Relaxed structures: P63/mmc Hf(10-10) on I222 Ag2BaSnS4(010)

7 cells of Hf(10-10) on 2 of Ag2BaSnS4(010), with [1-21-1] along [10-1]; the film is strained by +0.8% and −1.8% in the plane and +0.5% along its normal. The learned potential PET-MAD placed the film on the substrate, for up to three pairs of terminations. DFT then relaxed up to 6 Å on each side of the interface, with the rest of the substrate held and the rest of the film rigid, and the same atoms of each slab alone.

The interface (Ag28Ba14Hf70S56Sn14), relaxed in r2SCAN+rVV10:
182
Lattice="6.8451 8.0893 0 -6.8451 8.0893 0 0 0 51.2" pbc="T T F"
S -2.105 2.489 6.721
S 2.104 5.598 6.72
S -2.105 10.578 6.721
S 2.104 13.687 6.72
Sn -3.421 4.047 7.975
Sn 3.424 4.047 7.975
Ag -0.133 2.587 8.129
Ag 0.138 5.498 8.133
Ag -0.133 10.677 8.129
Ag 0.138 13.588 8.133
Ba -3.42 8.087 8.252
Ba 3.425 8.087 8.252
S 1.956 2.684 9.384
S -1.954 5.408 9.383
S 1.956 10.773 9.384
S -1.954 13.498 9.383
S -5.437 6.705 10.381
S 1.408 6.705 10.381
S -1.41 9.476 10.38
S 5.436 9.476 10.38
Sn -0.001 0.002 11.75
Ba 0 4.046 11.704
Ag -3.394 6.562 11.728
Ag 3.451 6.562 11.728
Sn -0.001 8.092 11.75
Ag -3.45 9.612 11.731
Ag 3.396 9.612 11.731
Ba 0 12.136 11.704
S -1.39 6.71 13.137
S 5.455 6.71 13.137
S -5.455 9.468 13.137
S 1.39 9.468 13.137
S -2.032 2.666 13.93
S 2.032 5.423 13.93
S -2.032 10.755 13.93
S 2.032 13.513 13.93
Ag 0 2.521 15.321
Sn -3.423 4.045 15.321
Sn 3.423 4.045 15.321
Ag 0 5.568 15.321
Ba -3.423 8.089 15.321
Ba 3.423 8.089 15.321
Ag 0 10.611 15.321
Ag 0 13.657 15.321
S 2.032 2.666 16.712
S -2.032 5.423 16.712
S 2.032 10.755 16.712
S -2.032 13.513 16.712
S -5.455 6.71 17.505
S 1.39 6.71 17.505
S -1.39 9.468 17.505
S 5.455 9.468 17.505
Sn 0 0 18.896
Ba 0 4.045 18.896
Ag -3.423 6.566 18.896
Ag 3.423 6.566 18.896
Sn 0 8.089 18.896
Ag -3.423 9.613 18.896
Ag 3.423 9.613 18.896
Ba 0 12.134 18.896
S -1.39 6.71 20.287
S 5.455 6.71 20.287
S -5.455 9.468 20.287
S 1.39 9.468 20.287
S -2.032 2.666 21.08
S 2.032 5.423 21.08
S -2.032 10.755 21.08
S 2.032 13.513 21.08
Ag 0 2.521 22.471
Sn -3.423 4.045 22.471
Sn 3.423 4.045 22.471
Ag 0 5.568 22.471
Ba -3.423 8.089 22.471
Ba 3.423 8.089 22.471
Ag 0 10.611 22.471
Ag 0 13.657 22.471
S 2.032 2.666 23.862
S -2.032 5.423 23.862
S 2.032 10.755 23.862
S -2.032 13.513 23.862
S -5.455 6.71 24.655
S 1.39 6.71 24.655
S -1.39 9.468 24.655
S 5.455 9.468 24.655
Ag 3.496 6.718 25.888
Ag -3.481 9.559 25.857
Ba -0.014 3.966 26.027
Sn -0.002 0.003 26.06
Ag -3.445 6.313 26.116
Sn 0.025 8.101 26.055
Ag 3.436 9.791 26.113
Ba -0.071 12.198 26.183
S -5.412 9.545 27.331
S -1.249 6.534 27.403
S 5.398 6.72 27.395
S 1.295 9.601 27.404
S -1.889 2.552 28.252
S 2.075 13.511 28.353
S -2.207 11.31 28.649
Ba -3.18 8.297 29.035
Ba 3.344 8.241 29.335
Sn -3.192 4.057 29.756
Ag -0.743 5.296 29.804
S 1.707 5.578 29.891
Ag -0.19 11.613 30.162
Ag 1.351 13.778 30.811
S -1.237 14.585 30.843
Ag -1.027 2.325 30.875
S -5.538 9.36 30.918
S 0.966 9.271 31.048
Sn -3.009 11.748 30.966
S -2.79 6.925 31.819
Hf 1.175 5.394 32.252
Hf 2.058 11.247 32.33
Hf -1.935 4.538 32.434
Hf -0.892 10.063 32.546
Hf 0.043 15.977 32.497
Hf 3.918 6.599 32.638
Hf -3.842 9.098 32.721
Hf -0.457 12.995 33.047
Hf 0.497 2.683 33.369
Hf 1.577 8.396 33.39
Hf 4.463 9.57 33.55
Hf -4.451 6.117 33.562
Hf -1.249 7.348 33.716
Hf -3.353 11.94 33.706
Hf 0.559 10.789 35.124
Hf -0.4 4.955 35.25
Hf 5.472 7.178 35.202
Hf 3.488 11.904 35.164
Hf 2.446 6.152 35.323
Hf -5.365 8.475 35.269
Hf -2.358 9.597 35.362
Hf -0.957 2.063 36.224
Hf -2.875 6.688 36.236
Hf 3.026 9.016 36.222
Hf 1.992 3.228 36.254
Hf 0.078 7.886 36.304
Hf -1.904 12.479 36.267
Hf 1.056 13.626 36.25
Hf -1.896 4.39 38.061
Hf 1.038 5.546 38.061
Hf 3.972 6.702 38.061
Hf -3.851 9.013 38.061
Hf -0.918 10.168 38.061
Hf 2.016 11.324 38.061
Hf 0.06 15.947 38.061
Hf 0.547 2.655 39.011
Hf -4.343 6.122 39.011
Hf -1.409 7.277 39.011
Hf 1.525 8.433 39.011
Hf 4.458 9.588 39.011
Hf -3.365 11.9 39.011
Hf -0.431 13.055 39.011
Hf -0.434 4.969 40.817
Hf 2.5 6.125 40.817
Hf 5.433 7.28 40.817
Hf -5.323 8.436 40.817
Hf -2.39 9.592 40.817
Hf 0.544 10.747 40.817
Hf 3.478 11.903 40.817
Hf -0.925 2.078 41.795
Hf 2.009 3.233 41.795
Hf -2.88 6.7 41.795
Hf 0.053 7.856 41.795
Hf 2.987 9.011 41.795
Hf -1.902 12.478 41.795
Hf 1.031 13.634 41.795
Hf -1.906 4.385 43.563
Hf 1.028 5.54 43.563
Hf 3.961 6.696 43.563
Hf -3.861 9.007 43.563
Hf -0.928 10.163 43.563
Hf 2.006 11.318 43.563
Hf 0.05 15.941 43.563
Hf 0.537 2.651 44.476
Hf -4.352 6.118 44.476
Hf -1.419 7.274 44.476
Hf 1.515 8.429 44.476
Hf 4.449 9.585 44.476
Hf -3.374 11.896 44.476
Hf -0.441 13.052 44.476

The strained slab of P63/mmc Hf(10-10) alone (Hf70), relaxed in r2SCAN+rVV10:
70
Lattice="6.8451 8.0893 0 -6.8451 8.0893 0 0 0 25.6" pbc="T T F"
Hf -1.876 4.374 6.885
Hf 1.057 5.53 6.885
Hf 3.989 6.686 6.885
Hf -3.835 8.998 6.885
Hf -0.896 10.152 6.884
Hf 2.033 11.309 6.885
Hf 0.081 15.93 6.884
Hf 0.567 2.641 7.777
Hf -4.321 6.108 7.777
Hf -1.388 7.264 7.777
Hf 1.546 8.42 7.777
Hf 4.479 9.575 7.777
Hf -3.343 11.886 7.777
Hf -0.41 13.042 7.777
Hf -0.41 4.953 9.553
Hf 2.524 6.109 9.553
Hf 5.458 7.264 9.553
Hf -5.299 8.42 9.553
Hf -2.365 9.575 9.553
Hf 0.568 10.731 9.554
Hf 3.502 11.887 9.553
Hf -0.899 2.064 10.509
Hf 2.034 3.219 10.509
Hf -2.855 6.686 10.51
Hf 0.079 7.842 10.509
Hf 3.013 8.997 10.509
Hf -1.877 12.464 10.51
Hf 1.057 13.62 10.51
Hf -1.873 4.375 12.332
Hf 1.06 5.531 12.332
Hf 3.994 6.687 12.332
Hf -3.829 8.998 12.332
Hf -0.895 10.153 12.332
Hf 2.038 11.309 12.332
Hf 0.082 15.931 12.332
Hf 0.569 2.64 13.281
Hf -4.321 6.107 13.281
Hf -1.387 7.262 13.281
Hf 1.547 8.418 13.281
Hf 4.48 9.573 13.281
Hf -3.343 11.885 13.281
Hf -0.409 13.04 13.281
Hf -0.412 4.954 15.088
Hf 2.522 6.11 15.088
Hf 5.455 7.265 15.088
Hf -5.301 8.421 15.088
Hf -2.367 9.577 15.088
Hf 0.566 10.732 15.088
Hf 3.5 11.888 15.088
Hf -0.902 2.063 16.065
Hf 2.031 3.218 16.065
Hf -2.858 6.685 16.065
Hf 0.075 7.841 16.065
Hf 3.009 8.996 16.065
Hf -1.88 12.463 16.065
Hf 1.053 13.619 16.065
Hf -1.883 4.37 17.834
Hf 1.05 5.525 17.834
Hf 3.984 6.681 17.834
Hf -3.839 8.992 17.834
Hf -0.906 10.148 17.834
Hf 2.028 11.303 17.834
Hf 0.072 15.926 17.834
Hf 0.559 2.636 18.746
Hf -4.33 6.103 18.746
Hf -1.396 7.259 18.746
Hf 1.537 8.414 18.746
Hf 4.471 9.57 18.746
Hf -3.352 11.881 18.746
Hf -0.419 13.037 18.746
